Relaxed crystal structures

Ba(NH2)2 (I4mm), relaxed in r2SCAN:
{"group": "I4mm", "cell": {"a": 5.008, "c": 6.418}, "sites": [["Ba", "2a", 0, 0, 0], ["N", "4b", 0, 0.5, 0.2631], ["H", "8d", 0.3447, 0, 0.3674]]}

BaH(NH2) (P21/m), relaxed in r2SCAN:
{"group": "P2_1/m", "cell": {"a": 4.177, "b": 4.34, "c": 7.004, "beta": 96.83}, "sites": [["Ba", "2e", 0.31, 0.25, 0.2419], ["H", "2e", 0.7569, 0.25, -0.0067], ["N", "2e", 0.7586, 0.75, 0.3563], ["H", "2e", 0.7907, 0.75, 0.2135], ["H", "2e", 0.9885, 0.75, 0.4255]]}

BaSiN2 (I-42d), relaxed in r2SCAN:
{"group": "I-42d", "cell": {"a": 5.526, "c": 7.564}, "sites": [["Ba", "4b", 0, 0, 0.5], ["Si", "4a", 0, 0, 0], ["N", "8d", 0.0889, 0.25, 0.125]]}

BaCaH2(NH2)2 (Pm), relaxed in r2SCAN:
{"group": "Pm", "cell": {"a": 4.116, "b": 4.111, "c": 6.618, "beta": 98.58}, "sites": [["Ba", "1a", 0.32, 0, 0.275], ["Ca", "1b", 0.6511, 0.5, 0.7925], ["H", "1a", 0.7668, 0, 0.0169], ["H", "1b", 0.2417, 0.5, 0.0142], ["N", "1b", 0.779, 0.5, 0.4204], ["H", "1b", 0.802, 0.5, 0.2682], ["H", "1b", 0.015, 0.5, 0.4946], ["N", "1a", 0.3045, 0, 0.6872], ["H", "1a", 0.2808, 0, 0.8384], ["H", "1a", 0.0634, 0, 0.621]]}

Ba(NH2)2 (C2/m), relaxed in r2SCAN:
{"group": "C2/m", "cell": {"a": 6.784, "b": 4.563, "c": 5.952, "beta": 89.13}, "sites": [["Ba", "2a", 0, 0, 0], ["N", "4i", 0.3457, 0, 0.239], ["H", "4i", 0.2565, 0, 0.3795], ["H", "4i", 0.4815, 0, 0.3124]]}

BaH(NH2) (C2/m), relaxed in r2SCAN:
{"group": "C2/m", "cell": {"a": 7.166, "b": 4.565, "c": 9.722, "beta": 104.18}, "sites": [["Ba", "4i", 0.3913, 0, 0.1955], ["H", "4i", 0.7059, 0, 0.0893], ["N", "4i", 0.0999, 0, 0.339], ["H", "4i", 0.2103, 0, 0.4289], ["H", "4i", 0.9843, 0, 0.3837]]}

Ba2(NH2)2S (C2/m), relaxed in r2SCAN:
{"group": "C2/m", "cell": {"a": 7.301, "b": 4.541, "c": 9.898, "beta": 104.66}, "sites": [["S", "2a", 0, 0, 0], ["Ba", "4i", 0.4093, 0, 0.1998], ["N", "4i", 0.7949, 0, 0.3414], ["H", "4i", 0.7429, 0, 0.4284], ["H", "4i", 0.9373, 0, 0.3886]]}

Ba(NH2)2 (I41/amd), relaxed in r2SCAN:
{"group": "I4_1/amd", "origin": 1, "cell": {"a": 5.844, "c": 11.878}, "sites": [["Ba", "4a", 0, 0, 0], ["N", "8e", 0, 0, 0.2347], ["H", "16h", 0, 0.1373, 0.7117]]}

Ba(NH2)2 (C2/m), relaxed in r2SCAN:
{"group": "C2/m", "cell": {"a": 7.731, "b": 4.03, "c": 6.07, "beta": 114.41}, "sites": [["Ba", "2a", 0, 0, 0], ["N", "4i", 0.2473, 0, 0.7426], ["H", "8j", 0.1835, 0.1939, 0.6285]]}
